Relaxed point defects in SrAl2C2 (P-3m1)

Each is one defect in a periodic cell, named by the atoms that it adds and removes. Nearby atoms may have rearranged, and its site needn't be the most stable one. Unless it was free, the lattice is the bulk crystal's, which may come from another functional.

One Sr vacancy (Al24C24Sr11, charge -2), loosely relaxed in r2SCAN:
59
Lattice="7.0371 0 -6.5842 -3.5185 6.0943 -6.5842 3.5185 6.0943 6.5842" pbc="T T T"
Al 5.288 5.05 -9.016
Al 1.736 5.081 -9.018
Al 3.54 8.145 -9.015
C 3.509 4.06 -8.541
C 1.766 7.115 -8.544
C 5.282 7.096 -8.541
Sr 5.367 2.905 -6.585
Sr -0.153 6.078 -6.587
Sr 3.513 6.093 -6.601
Sr 1.762 9.133 -6.59
Sr 5.348 9.285 -6.586
C 3.561 2.024 -4.63
C 1.768 5.054 -4.587
C 5.295 5.09 -4.593
C -0.026 8.085 -4.628
C 3.5 8.129 -4.593
C 7.02 8.163 -4.632
C 7.048 2.063 -4.508
C -1.732 5.05 -4.51
C 5.245 11.161 -4.513
Al 5.354 0.981 -4.144
Al 0.003 4.034 -4.106
Al 3.549 4.057 -4.142
Al 7.061 4.077 -4.107
Al -1.823 7.059 -4.139
Al 1.744 7.084 -4.142
Al 5.267 7.132 -4.141
Al 3.496 10.166 -4.109
Al 7.029 10.237 -4.14
Al 0.013 1.943 -2.452
Al 3.546 2.018 -2.486
Al 5.295 5.1 -2.452
Al 8.864 5.124 -2.455
Al -0.024 8.106 -2.486
Al 3.492 8.125 -2.451
Al 7.036 8.149 -2.489
Al 1.684 11.201 -2.454
Al 1.771 5.051 -2.448
C 1.798 1.021 -2.081
C 8.772 7.133 -2.086
C -0.008 10.119 -2.083
C 0.019 4.018 -1.962
C 3.541 4.055 -1.999
C 7.066 4.101 -1.965
C 1.744 7.094 -2.002
C 5.273 7.129 -2.001
C 3.476 10.158 -1.965
Sr 1.691 2.896 -0.007
Sr 0.003 6.092 -0.005
Sr 3.518 6.095 0.008
Sr 7.202 6.105 -0.006
Sr 5.277 9.142 -0.004
Sr 1.674 9.272 -0.006
C 1.755 5.085 1.947
C 5.274 5.065 1.945
C 3.531 8.123 1.948
Al 3.499 4.04 2.423
Al 1.752 7.132 2.419
Al 5.302 7.099 2.422

One Al vacancy (Al23C24Sr12, charge -3), loosely relaxed in r2SCAN:
59
Lattice="7.0371 0 -6.5842 -3.5185 6.0943 -6.5842 3.5185 6.0943 6.5842" pbc="T T T"
Sr 3.505 6.097 -13.108
Al 1.661 5.063 -9.052
Al 5.339 5.051 -9.046
C 3.499 4.072 -8.571
C 1.534 6.989 -8.494
C 5.491 6.98 -8.502
Sr 3.52 6.197 -6.837
Sr 5.204 9.088 -6.824
Sr 1.763 3.074 -6.587
Sr 5.282 3.062 -6.521
Sr 7.035 6.026 -6.536
Sr -0.063 6.117 -6.532
C 7.035 2.031 -4.773
C 3.511 2.066 -4.573
C -1.785 5.057 -4.574
C 1.754 5.084 -4.608
C 5.282 5.081 -4.575
C 0.003 8.125 -4.581
C 3.518 8.125 -4.626
C 7.037 8.116 -4.607
C 5.273 11.172 -4.579
Al 1.781 7.11 -4.167
Al 5.267 7.127 -4.17
Al 3.507 10.139 -4.169
Al 0.005 4.057 -4.136
Al 3.533 4.094 -4.119
Al 7.004 10.155 -4.119
Al 5.409 1.1 -3.956
Al 7.043 3.904 -3.955
Al -1.902 7.185 -3.956
Al 3.462 1.995 -2.46
Al 1.767 5.074 -2.464
Al 8.793 5.148 -2.46
Al 5.32 5.168 -2.467
Al 0.06 8.047 -2.468
Al 3.518 8.124 -2.462
Al 7.034 8.135 -2.464
Al 1.749 11.166 -2.466
Al 0.001 2.033 -2.446
C 1.701 1 -2.01
C 0.038 4.023 -2.01
C 3.53 4.072 -1.985
C 1.823 7.088 -1.993
C 5.264 7.172 -1.995
C 8.813 7.172 -2.007
C 0.003 10.14 -1.986
C 3.465 10.111 -2
C 7.051 4.316 -1.913
Sr 5.363 3.004 -0.246
Sr 3.537 6.08 -0.008
Sr 7.089 6.133 0.048
Sr 1.737 9.135 -0.007
Sr 1.768 3.035 0.063
C 1.789 5.066 2.01
C 5.288 5.085 1.976
C 3.519 8.128 1.956
Al 1.765 7.12 2.449
Al 5.267 7.111 2.449
Al 3.537 4.039 2.464

One Al vacancy (Al23C24Sr12, charge -2, atomic moments summing to 0.5 μB), loosely relaxed in r2SCAN:
59
Lattice="7.0371 0 -6.5842 -3.5185 6.0943 -6.5842 3.5185 6.0943 6.5842" pbc="T T T"
Sr 3.502 6.08 -13.128
Al 1.724 5.025 -9.069
Al 5.343 5.053 -9.045
C 3.518 4.07 -8.575
C 1.525 6.988 -8.533
C 5.471 6.979 -8.498
Sr 3.519 6.158 -6.751
Sr 5.205 9.093 -6.819
Sr 1.764 3.067 -6.582
Sr 5.279 3.066 -6.547
Sr 7.045 6.039 -6.528
Sr -0.072 6.112 -6.499
C 7.011 2.019 -4.768
C 3.508 2.07 -4.581
C -1.775 5.066 -4.58
C 1.75 5.089 -4.607
C 5.278 5.087 -4.584
C -0.009 8.125 -4.58
C 3.518 8.13 -4.629
C 7.048 8.117 -4.603
C 5.283 11.166 -4.584
Al 1.774 7.118 -4.156
Al 5.276 7.134 -4.165
Al 3.515 10.147 -4.171
Al 0.005 4.051 -4.129
Al 3.531 4.11 -4.133
Al 7.031 10.147 -4.138
Al 5.367 1.08 -4.023
Al 7.027 3.893 -3.957
Al -1.925 7.182 -3.951
Al 3.452 2.06 -2.482
Al 1.765 5.08 -2.46
Al 8.79 5.135 -2.464
Al 5.313 5.168 -2.465
Al 0.05 8.057 -2.463
Al 3.53 8.132 -2.47
Al 7.042 8.135 -2.463
Al 1.761 11.166 -2.465
Al 0.012 2.034 -2.447
C 1.737 0.998 -2.005
C 0.04 4.026 -2.003
C 3.531 4.082 -1.989
C 1.816 7.104 -1.996
C 5.269 7.173 -1.999
C 8.82 7.154 -2.001
C 0.008 10.144 -1.986
C 3.492 10.141 -1.999
C 7.034 4.298 -1.917
Sr 5.331 3.034 -0.169
Sr 3.532 6.082 -0.011
Sr 7.075 6.126 0.024
Sr 1.736 9.123 -0.005
Sr 1.758 3.038 0.068
C 1.782 5.056 2.007
C 5.289 5.079 1.977
C 3.526 8.12 1.968
Al 5.274 7.105 2.446
Al 3.529 4.04 2.465
Al 1.771 7.108 2.456

One interstitial C atom (Al24C25Sr12, charge +2), loosely relaxed in r2SCAN:
61
Lattice="7.0371 0 -6.5842 -3.5185 6.0943 -6.5842 3.5185 6.0943 6.5842" pbc="T T T"
Al 1.774 5.009 -9.027
Al 5.268 5.055 -9.035
Al 3.522 8.125 -8.957
C 3.525 4.05 -8.571
C 1.758 7.098 -8.648
C 5.291 7.116 -8.601
Sr 5.196 3.083 -6.676
Sr 0.037 6.086 -6.624
Sr 3.51 6.085 -6.548
Sr 1.757 9.142 -6.544
Sr 5.287 9.139 -6.532
C 6.513 1.724 -4.923
C 3.434 2.026 -4.588
C -1.746 5.091 -4.589
C 1.771 5.078 -4.59
C 5.282 5.076 -4.599
C 0.075 8.137 -4.598
C 3.529 8.11 -4.604
C 7.041 8.134 -4.597
C 5.242 11.094 -4.592
C 7.539 2.326 -4.478
Al 4.948 0.816 -4.104
Al 0.016 4.065 -4.119
Al 3.509 4.051 -4.125
Al 7.077 4.339 -4.066
Al -1.49 7.023 -4.065
Al 1.792 7.102 -4.123
Al 5.282 7.114 -4.122
Al 3.501 10.123 -4.123
Al 7.037 10.156 -4.125
Al 1.758 5.096 -2.457
Al 7.023 8.114 -2.469
Al 1.785 11.172 -2.463
Al -0.005 2.039 -2.439
Al 3.482 2.061 -2.448
Al 5.224 5.081 -2.447
Al 8.852 5.102 -2.439
Al 3.528 8.119 -2.443
Al 0.066 8.178 -2.431
C 1.756 1.016 -1.959
C -0.002 4.072 -1.969
C 3.506 4.066 -1.981
C 7.033 4.067 -2.021
C 1.77 7.119 -1.98
C 5.274 7.1 -1.987
C 8.793 7.115 -1.972
C 3.521 10.147 -1.98
C 0.016 10.17 -1.983
Sr 1.797 3.091 -0.078
Sr 7.011 6.072 -0.065
Sr 0.025 12.099 -0.086
Sr 0.006 6.123 -0.035
Sr 3.506 6.113 0.018
Sr 1.792 9.142 0.018
Sr 5.253 9.126 0.022
C 1.795 5.14 1.995
C 5.278 5.077 1.993
C 3.511 8.14 2.003
Al 3.535 4.078 2.456
Al 1.764 7.147 2.465
Al 5.236 7.107 2.469

One interstitial C atom (Al24C25Sr12, charge +4), loosely relaxed in r2SCAN:
61
Lattice="7.0371 0 -6.5842 -3.5185 6.0943 -6.5842 3.5185 6.0943 6.5842" pbc="T T T"
C 3.52 6.108 -11.082
Al 1.789 5.092 -8.995
Al 5.251 5.105 -8.99
Al 3.515 8.089 -8.982
C 3.527 4.014 -8.522
C 1.708 7.125 -8.522
C 5.319 7.147 -8.515
Sr 5.267 3.026 -6.576
Sr -0.01 6.111 -6.57
Sr 1.744 9.124 -6.592
Sr 5.288 9.145 -6.565
Sr 3.51 6.098 -6.528
C 3.482 2.056 -4.586
C 1.749 5.107 -4.585
C 5.255 5.059 -4.589
C 0.041 8.148 -4.586
C 3.545 8.104 -4.582
C 7.033 8.088 -4.588
C 5.742 11.443 -4.551
C 7.037 1.543 -4.53
C -2.198 5.351 -4.541
Al 3.498 4.053 -4.1
Al 7.008 4.253 -4.051
Al 1.758 7.129 -4.102
Al 5.297 7.095 -4.103
Al 5.119 1.109 -4.013
Al 0.201 3.974 -4.046
Al -1.603 7.213 -4.008
Al 3.31 10.008 -4.045
Al 7.05 9.982 -4.013
Al -0.043 2.036 -2.475
Al 8.801 5.038 -2.476
Al 1.775 11.208 -2.478
Al 3.445 2.073 -2.396
Al 1.775 5.133 -2.414
Al 5.225 5.067 -2.421
Al 7.035 8.047 -2.393
Al 3.56 8.077 -2.412
Al 0.072 8.167 -2.387
C 1.732 1.037 -1.999
C 7.025 4.031 -2.036
C -0.026 4.085 -2.037
C 3.482 4.075 -1.954
C 1.786 7.135 -1.954
C 5.289 7.073 -1.953
C 8.787 7.078 -2
C 0.025 10.17 -1.998
C 3.544 10.164 -2.048
Sr 1.72 3.049 0.001
Sr 0.001 6.108 0.001
Sr 3.514 6.095 0.019
Sr 7.051 6.056 0.01
Sr 5.287 9.135 -0.003
Sr 1.786 9.168 0.002
C 1.752 5.043 1.985
C 5.291 5.091 1.985
C 3.5 8.136 1.987
Al 3.528 4.048 2.462
Al 1.733 7.102 2.463
Al 5.283 7.13 2.46
Sr 3.513 6.095 6.212

One interstitial C atom (Al24C25Sr12, charge -2), loosely relaxed in r2SCAN:
61
Lattice="7.0371 0 -6.5842 -3.5185 6.0943 -6.5842 3.5185 6.0943 6.5842" pbc="T T T"
Al 1.775 5.065 -9.02
Al 5.245 5.132 -9.019
Al 3.56 8.142 -9.015
C 1.871 7.095 -8.565
C 3.51 4.067 -8.539
C 5.291 7.156 -8.53
Sr 3.523 6.101 -6.558
Sr 5.274 9.172 -6.563
Sr 5.265 3.039 -6.513
Sr 1.722 9.098 -6.538
Sr 0.204 5.995 -6.419
C 7.052 2.05 -4.571
C 5.277 5.051 -4.557
C 3.518 8.097 -4.569
C 6.989 8.135 -4.587
C 5.286 11.164 -4.569
C 3.514 1.987 -4.5
C 1.803 5.048 -4.481
C -1.772 5.106 -4.534
C 0.039 8.133 -4.502
Al 5.317 0.997 -4.096
Al -0.018 4.123 -4.104
Al 7.06 4.069 -4.107
Al -1.73 7.139 -4.122
Al 1.778 7.104 -4.051
Al 5.265 7.088 -4.11
Al 3.54 10.136 -4.098
Al 7.038 10.179 -4.114
Al 3.514 4.017 -4.041
Al -0.285 2.199 -2.495
Al 3.593 1.941 -2.362
Al 1.753 5.049 -2.408
Al 5.291 5.06 -2.417
Al 8.804 5.118 -2.438
Al 0.017 8.145 -2.417
Al 3.536 8.095 -2.421
Al 6.978 8.135 -2.446
Al 1.873 11.164 -2.373
C 1.322 1.307 -2.205
C 7.055 4.077 -1.964
C -0.089 4.16 -1.983
C 5.255 7.084 -1.962
C 8.675 7.146 -2.01
C 3.591 10.074 -1.996
C 3.532 4.022 -1.928
C 1.772 7.103 -1.934
C 0.023 10.205 -1.95
C 2.262 0.721 -1.358
Sr 0.087 0.098 -0.057
Sr 1.743 2.932 -0.066
Sr 0.002 6.068 -0.018
Sr 3.498 6.07 0.023
Sr 7.064 6.088 0.036
Sr 5.253 9.142 0.011
Sr 1.743 9.242 0.015
C 3.404 8.194 1.914
C 1.771 5.087 2.021
C 5.299 5.101 2.075
Al 1.686 7.112 2.427
Al 5.149 7.176 2.448
Al 3.537 4.087 2.513

One interstitial C atom (Al24C25Sr12, charge +1, atomic moments summing to 0.4 μB), loosely relaxed in r2SCAN:
61
Lattice="7.0371 0 -6.5842 -3.5185 6.0943 -6.5842 3.5185 6.0943 6.5842" pbc="T T T"
Al 1.765 4.979 -9.019
Al 5.266 5.074 -9.043
Al 3.494 8.111 -9.029
C 3.529 4.054 -8.562
C 1.721 7.081 -8.602
C 5.276 7.132 -8.638
Sr 5.273 3.062 -6.588
Sr -3.495 6.087 -6.583
Sr 0.017 6.093 -6.619
Sr 3.522 6.09 -6.574
Sr 1.765 9.133 -6.562
Sr 5.288 9.148 -6.559
C 7.532 2.322 -4.702
C 6.422 1.667 -4.607
C 3.395 2.014 -4.584
C -1.75 5.094 -4.59
C 1.773 5.082 -4.598
C 5.294 5.077 -4.615
C 0.112 8.149 -4.592
C 3.534 8.095 -4.601
C 7.047 8.135 -4.589
C 5.208 11.058 -4.586
Al 4.873 0.768 -4.076
Al 0.014 4.073 -4.121
Al 3.513 4.055 -4.135
Al 7.124 4.299 -4.131
Al -1.516 7.072 -4.122
Al 1.804 7.107 -4.129
Al 5.293 7.117 -4.13
Al 3.486 10.099 -4.123
Al 7.032 10.155 -4.123
Al 1.765 5.099 -2.469
Al 5.258 5.069 -2.481
Al -0.006 2.053 -2.434
Al 3.459 2.073 -2.447
Al 8.862 5.109 -2.447
Al 3.533 8.105 -2.444
Al 7.039 8.122 -2.45
Al 0.06 8.174 -2.449
Al 1.775 11.175 -2.447
C 7.049 4.054 -2.066
C 1.746 1.021 -1.957
C 0.004 4.086 -1.979
C 3.524 4.077 -2.004
C 1.773 7.114 -1.978
C 5.288 7.095 -1.992
C 8.803 7.125 -1.952
C 3.513 10.134 -1.971
C 0.02 10.173 -1.97
Sr 1.843 3.117 -0.073
Sr 7.003 6.058 -0.071
Sr 0.007 6.126 -0.044
Sr 3.517 6.12 0.017
Sr 1.786 9.146 0.019
Sr 5.271 9.115 0.04
C 5.28 5.078 1.999
C 1.833 5.172 1.997
C 3.502 8.153 2.011
Al 3.547 4.085 2.46
Al 5.214 7.106 2.471
Al 1.774 7.155 2.466

One interstitial C atom (Al24C25Sr12, charge -1, atomic moments summing to 0.4 μB), loosely relaxed in r2SCAN:
61
Lattice="7.0371 0 -6.5842 -3.5185 6.0943 -6.5842 3.5185 6.0943 6.5842" pbc="T T T"
Al 1.775 5.076 -9.015
Al 5.247 5.12 -9.021
Al 3.567 8.142 -9.01
C 1.876 7.1 -8.554
C 3.508 4.068 -8.54
C 5.299 7.148 -8.538
Sr 3.536 6.102 -6.56
Sr 7.024 6.079 -6.597
Sr 5.281 9.163 -6.562
Sr 5.258 3.051 -6.508
Sr 1.752 9.133 -6.535
Sr 0.206 6.002 -6.41
C 7.051 2.043 -4.571
C 3.514 8.111 -4.565
C 6.984 8.132 -4.584
C 5.283 11.162 -4.567
C 3.522 1.992 -4.503
C 1.801 5.048 -4.489
C -1.767 5.096 -4.535
C 5.279 5.054 -4.55
C 0.038 8.133 -4.525
Al 5.326 0.991 -4.093
Al 3.52 4.027 -4.05
Al -0.012 4.118 -4.103
Al 7.054 4.065 -4.102
Al -1.73 7.127 -4.12
Al 1.779 7.104 -4.052
Al 5.257 7.09 -4.11
Al 3.543 10.145 -4.093
Al 7.037 10.176 -4.114
Al -0.313 2.187 -2.508
Al 3.626 1.957 -2.378
Al 1.757 5.044 -2.409
Al 5.288 5.064 -2.411
Al 8.796 5.112 -2.439
Al 0.016 8.142 -2.423
Al 3.527 8.097 -2.42
Al 6.977 8.133 -2.445
Al 1.856 11.112 -2.387
C 1.328 1.32 -2.202
C -0.072 4.134 -1.973
C 7.057 4.078 -1.963
C 5.252 7.092 -1.962
C 8.673 7.137 -2.006
C 3.58 10.091 -1.977
C 0.023 10.204 -1.958
C 3.532 4.015 -1.93
C 1.765 7.098 -1.936
C 2.244 0.731 -1.381
Sr 0.067 0.088 -0.042
Sr 1.747 2.961 -0.009
Sr 3.51 6.075 0.013
Sr 7.058 6.087 0.024
Sr 5.268 9.145 -0.001
Sr 1.729 9.219 0.027
C 3.406 8.183 1.92
C 1.765 5.081 2.012
C 5.29 5.122 2.088
Al 1.675 7.1 2.421
Al 5.176 7.198 2.43
Al 3.53 4.087 2.502

One interstitial Sr atom (Al24C24Sr13, charge +2), relaxed in r2SCAN:
61
Lattice="7.0371 0 -6.5842 -3.5185 6.0943 -6.5842 3.5185 6.0943 6.5842" pbc="T T T"
Sr 3.53 6.097 -10.409
Al 5.465 4.979 -9.051
Al 1.586 4.968 -9.045
Al 3.498 8.337 -9.044
C 3.524 4.01 -8.654
C 1.709 7.133 -8.654
C 5.321 7.148 -8.653
Sr 5.277 3.048 -6.584
Sr -0.007 6.096 -6.577
Sr 3.519 6.093 -6.647
Sr 5.274 9.139 -6.589
C 3.353 2.122 -4.625
C 7.044 2.226 -4.64
C -1.6 4.966 -4.648
C 1.78 5.104 -4.618
C 5.248 5.08 -4.618
C 7.036 7.934 -4.626
C 3.527 8.093 -4.623
C 0.167 8.23 -4.622
C 5.119 11.078 -4.64
Al 0.116 4.005 -4.174
Al 7.026 4.194 -4.172
Al 3.415 10.084 -4.171
Al 4.92 1.189 -4.119
Al 3.498 4.11 -4.144
Al 1.812 7.107 -4.146
Al 5.246 7.066 -4.147
Al -1.44 7.37 -4.119
Al 7.052 9.759 -4.124
Al -0.008 2.034 -2.47
Al 1.776 5.103 -2.465
Al 5.248 5.082 -2.462
Al 8.797 5.073 -2.469
Al 3.529 8.098 -2.463
Al 1.766 11.177 -2.468
Al 3.396 2.104 -2.403
Al 7.035 7.984 -2.403
Al 0.13 8.198 -2.403
C 1.733 1.014 -1.978
C 0.077 4.031 -1.988
C 3.504 4.087 -1.988
C 7.024 4.147 -1.986
C 1.787 7.108 -1.987
C 5.261 7.087 -1.986
C 8.81 7.091 -1.979
C 3.452 10.107 -1.99
C 0.011 10.186 -1.979
Sr 1.735 3.095 -0.005
Sr 5.253 3.057 -0.015
Sr 0.015 6.11 -0.02
Sr 3.519 6.094 -0.002
Sr 7.011 6.054 0.005
Sr 1.807 9.14 0.009
Sr 5.282 9.119 -0.02
C 1.784 5.088 1.992
C 5.26 5.096 1.987
C 3.513 8.103 1.99
Al 3.539 4.115 2.453
Al 1.79 7.074 2.454
Al 5.228 7.102 2.453
Sr 3.518 6.091 6.398

One interstitial Al atom (Al25C24Sr12, charge +3), loosely relaxed in r2SCAN:
61
Lattice="7.0371 0 -6.5842 -3.5185 6.0943 -6.5842 3.5185 6.0943 6.5842" pbc="T T T"
Al 3.519 6.092 -9.899
Al 1.61 4.975 -8.995
Al 5.441 5.002 -8.995
Al 3.497 8.305 -8.995
C 3.527 4.154 -8.645
C 1.827 7.061 -8.646
C 5.191 7.072 -8.649
Sr 5.277 3.045 -6.585
Sr -0.001 6.095 -6.584
Sr 3.518 6.097 -6.583
Sr 5.274 9.139 -6.586
C 3.461 2.059 -4.615
C 1.747 5.088 -4.61
C 5.273 5.067 -4.609
C 3.53 8.129 -4.606
C 7.041 8.062 -4.616
C 0.051 8.162 -4.615
C 7.026 1.937 -4.524
C -1.837 5.13 -4.525
C 5.366 11.213 -4.522
Al 5.106 1.096 -4.175
Al -1.608 7.22 -4.175
Al 7.054 9.968 -4.174
Al 0.031 4.042 -4.13
Al 3.508 4.075 -4.134
Al 7.037 4.101 -4.128
Al 1.772 7.11 -4.135
Al 5.268 7.098 -4.136
Al 3.481 10.14 -4.128
Al 0.006 2.019 -2.452
Al 3.483 2.054 -2.454
Al 1.768 5.089 -2.461
Al 5.261 5.085 -2.461
Al 8.801 5.089 -2.451
Al 0.038 8.145 -2.456
Al 3.52 8.11 -2.459
Al 7.033 8.084 -2.456
Al 1.744 11.174 -2.452
C 1.767 1.008 -1.976
C 0.051 4.036 -1.973
C 3.521 4.063 -1.992
C 7.029 4.122 -1.97
C 1.753 7.104 -1.993
C 5.275 7.118 -1.992
C 8.797 7.12 -1.978
C 3.467 10.124 -1.972
C -0.015 10.155 -1.978
Sr 1.762 3.079 -0.047
Sr 5.253 3.067 0.045
Sr 0.026 6.103 0.044
Sr 3.516 6.095 -0.001
Sr 7.008 6.084 -0.046
Sr 1.783 9.119 -0.047
Sr 5.268 9.111 0.044
C 1.758 5.068 1.99
C 5.282 5.085 1.992
C 3.511 8.126 1.991
Al 3.514 4.08 2.459
Al 1.772 7.102 2.459
Al 5.264 7.101 2.46
Sr 3.516 6.097 6.575

C in place of one Sr atom (Al24C25Sr11, charge -2, atomic moments summing to 0.8 μB), loosely relaxed in r2SCAN:
60
Lattice="7.0371 0 -6.5842 -3.5185 6.0943 -6.5842 3.5185 6.0943 6.5842" pbc="T T T"
Al 1.685 5.064 -8.997
Al 5.337 5.088 -9.03
Al 3.588 8.188 -9.036
C 3.506 4.106 -8.64
C 1.795 7.11 -8.648
C 5.302 7.119 -8.561
Sr 5.4 2.895 -6.63
Sr 1.772 3.05 -6.593
Sr -0.157 6.088 -6.578
Sr 3.534 6.109 -6.613
Sr 5.323 9.306 -6.599
C 5.906 11.574 -5.328
C 3.592 2.034 -4.655
C 7.02 8.203 -4.658
C 1.789 5.054 -4.612
C 5.307 5.121 -4.609
C -0.015 8.094 -4.649
C 3.465 8.097 -4.59
C 7.117 2.158 -4.512
C -1.639 5.075 -4.511
C 5.007 11.022 -4.449
Al 5.428 1.123 -4.194
Al 3.573 4.077 -4.165
Al -1.794 7.088 -4.153
Al 1.737 7.074 -4.154
Al 5.264 7.159 -4.157
Al 7.161 10.243 -4.183
Al 0.05 4.038 -4.12
Al 7.088 4.137 -4.116
Al 3.317 10.072 -4.074
Al 0.025 1.962 -2.476
Al 3.553 2.02 -2.521
Al 1.794 5.054 -2.458
Al 5.305 5.119 -2.467
Al -0.011 8.124 -2.502
Al 7.034 8.17 -2.524
Al 1.639 11.233 -2.45
Al 8.875 5.167 -2.44
Al 3.491 8.091 -2.44
C 1.808 1.038 -2.1
C 8.776 7.18 -2.13
C -0.018 10.128 -2.115
C 0.047 4.027 -1.971
C 3.563 4.058 -2.025
C 7.074 4.134 -1.97
C 1.743 7.091 -2.012
C 5.285 7.146 -2.021
C 3.438 10.146 -1.966
Sr 1.706 2.925 -0.014
Sr 5.275 3.044 -0.041
Sr 0.015 6.105 -0.018
Sr 3.52 6.089 0.014
Sr 7.188 6.103 -0.02
Sr 1.638 9.31 -0.042
C 1.76 5.127 1.929
C 5.225 5.072 1.947
C 3.556 8.136 1.926
Al 3.476 4.051 2.408
Al 5.318 7.104 2.406
Al 1.763 7.164 2.395

C in place of one Sr atom (Al24C25Sr11, charge -4), loosely relaxed in r2SCAN:
60
Lattice="7.0371 0 -6.5842 -3.5185 6.0943 -6.5842 3.5185 6.0943 6.5842" pbc="T T T"
Al 1.661 5.046 -9.045
Al 5.347 5.068 -9.038
Al 3.612 8.201 -9.043
C 1.836 7.108 -8.654
C 3.52 4.113 -8.647
C 5.314 7.108 -8.585
Sr 5.412 2.871 -6.629
Sr -0.117 6.089 -6.594
Sr 3.547 6.121 -6.636
Sr 5.308 9.338 -6.535
C 5.949 11.582 -5.291
C 3.621 2.033 -4.655
C 7.03 8.206 -4.659
C 1.813 5.037 -4.611
C 5.325 5.127 -4.61
C -0.007 8.088 -4.648
C 3.446 8.067 -4.574
C 7.158 2.187 -4.522
C -1.592 5.071 -4.516
C 4.952 10.983 -4.448
Al 5.508 1.054 -4.222
Al 3.605 4.076 -4.174
Al -1.781 7.08 -4.165
Al 1.74 7.061 -4.162
Al 5.266 7.171 -4.165
Al 7.134 10.319 -4.215
Al 0.078 4.034 -4.131
Al 7.115 4.154 -4.129
Al 3.319 10.066 -4.1
Al 0.049 1.962 -2.491
Al 3.607 2.009 -2.539
Al 1.814 5.045 -2.461
Al 5.337 5.134 -2.468
Al -0.016 8.126 -2.505
Al 7.05 8.188 -2.539
Al 1.653 11.226 -2.469
Al 8.893 5.178 -2.432
Al 3.478 8.096 -2.444
C 8.8 7.192 -2.151
C 1.838 1.042 -2.111
C -0.008 10.129 -2.133
C 0.076 4.018 -1.979
C 3.593 4.065 -2.039
C 7.1 4.156 -1.998
C 1.741 7.079 -2.017
C 5.291 7.161 -2.041
C 3.423 10.132 -1.955
Sr 1.752 2.937 -0.019
Sr 5.315 3.056 -0.039
Sr 0.014 6.121 -0.03
Sr 3.556 6.091 0.007
Sr 5.312 9.132 -0.034
Sr 1.615 9.337 -0.036
Sr 7.219 6.068 0.055
C 1.773 5.142 1.907
C 3.577 8.135 1.922
C 5.197 5.068 1.964
Al 3.476 4.054 2.396
Al 5.346 7.102 2.397
Al 1.776 7.172 2.381

C in place of one Sr atom (Al24C25Sr11, charge -1, atomic moments summing to 0.4 μB), loosely relaxed in r2SCAN:
60
Lattice="7.0371 0 -6.5842 -3.5185 6.0943 -6.5842 3.5185 6.0943 6.5842" pbc="T T T"
Al 1.718 5.097 -8.966
Al 5.329 5.095 -9.018
Al 3.587 8.191 -9.026
C 3.504 4.078 -8.611
C 1.785 7.127 -8.632
C 5.302 7.118 -8.553
Sr 5.408 2.863 -6.624
Sr 1.763 3.065 -6.578
Sr -0.172 6.094 -6.576
Sr 3.535 6.109 -6.597
Sr 5.345 9.303 -6.617
C 5.686 11.73 -5.461
C -0.016 8.088 -4.652
C 7.029 8.177 -4.658
C 3.571 2.055 -4.642
C 1.768 5.063 -4.616
C 5.305 5.111 -4.614
C 3.489 8.106 -4.605
C 7.107 2.151 -4.499
C -1.708 5.069 -4.519
C 5.204 11.025 -4.429
Al 5.384 1.185 -4.167
Al 3.557 4.078 -4.164
Al 1.739 7.079 -4.159
Al 5.273 7.142 -4.163
Al 0.022 4.039 -4.122
Al 7.097 4.135 -4.111
Al -1.808 7.091 -4.144
Al 3.368 10.055 -4.064
Al 7.192 10.138 -4.105
Al 0.02 1.962 -2.472
Al 3.529 2.036 -2.502
Al 1.781 5.059 -2.464
Al 5.291 5.099 -2.481
Al -0.006 8.12 -2.504
Al 7.034 8.132 -2.508
Al 1.665 11.235 -2.454
Al 8.89 5.159 -2.434
Al 3.507 8.082 -2.445
C 1.8 1.036 -2.094
C 8.775 7.166 -2.13
C 0.006 10.126 -2.113
C 0.029 4.035 -1.978
C 3.546 4.062 -2.018
C 7.074 4.13 -1.964
C 1.755 7.096 -2.014
C 5.285 7.129 -2.025
C 3.477 10.153 -1.994
Sr 7.077 6.16 -0.117
Sr 1.686 9.273 -0.053
Sr 1.699 2.923 -0.012
Sr 5.276 3.035 -0.041
Sr 0.015 6.107 -0.016
Sr 3.511 6.091 0.005
C 1.783 5.114 1.926
C 5.301 5.075 1.933
C 3.553 8.132 1.926
Al 3.502 4.042 2.411
Al 1.773 7.142 2.398
Al 5.324 7.114 2.41

C in place of one Sr atom (Al24C25Sr11, charge -3, atomic moments summing to 0.4 μB), loosely relaxed in r2SCAN:
60
Lattice="7.0371 0 -6.5842 -3.5185 6.0943 -6.5842 3.5185 6.0943 6.5842" pbc="T T T"
Al 1.678 5.05 -9.027
Al 5.357 5.083 -9.042
Al 3.609 8.198 -9.048
C 3.521 4.108 -8.653
C 1.82 7.109 -8.658
C 5.313 7.116 -8.579
Sr 5.424 2.875 -6.635
Sr -0.134 6.084 -6.593
Sr 3.545 6.122 -6.629
Sr 5.312 9.347 -6.567
C 5.941 11.577 -5.258
C 3.622 2.031 -4.656
C 7.034 8.214 -4.658
C 1.812 5.047 -4.615
C 5.323 5.124 -4.622
C 0.001 8.093 -4.649
C 3.461 8.069 -4.584
C 7.148 2.182 -4.527
C -1.595 5.072 -4.524
C 4.956 10.991 -4.453
Al 5.492 1.1 -4.201
Al 3.598 4.077 -4.169
Al -1.781 7.083 -4.174
Al 1.748 7.065 -4.155
Al 5.273 7.165 -4.167
Al 7.177 10.292 -4.195
Al 0.077 4.036 -4.134
Al 7.109 4.152 -4.134
Al 3.3 10.054 -4.108
Al 0.044 1.962 -2.486
Al 3.585 2.015 -2.531
Al 1.814 5.053 -2.46
Al 5.323 5.127 -2.478
Al -0.005 8.127 -2.505
Al 7.053 8.178 -2.533
Al 1.648 11.228 -2.461
Al 8.894 5.175 -2.433
Al 3.492 8.089 -2.445
C 1.829 1.038 -2.11
C 8.798 7.186 -2.143
C -0.009 10.129 -2.124
C 0.069 4.025 -1.978
C 3.585 4.062 -2.033
C 7.089 4.144 -1.995
C 1.749 7.086 -2.015
C 5.298 7.152 -2.034
C 3.429 10.132 -1.97
Sr 1.732 2.918 -0.021
Sr 5.313 3.051 -0.05
Sr 0.024 6.119 -0.029
Sr 3.55 6.095 0.014
Sr 7.227 6.067 0.018
Sr 5.304 9.137 -0.027
Sr 1.638 9.327 -0.041
C 1.776 5.136 1.914
C 3.575 8.139 1.922
C 5.204 5.073 1.956
Al 3.482 4.054 2.405
Al 5.338 7.102 2.397
Al 1.78 7.168 2.389
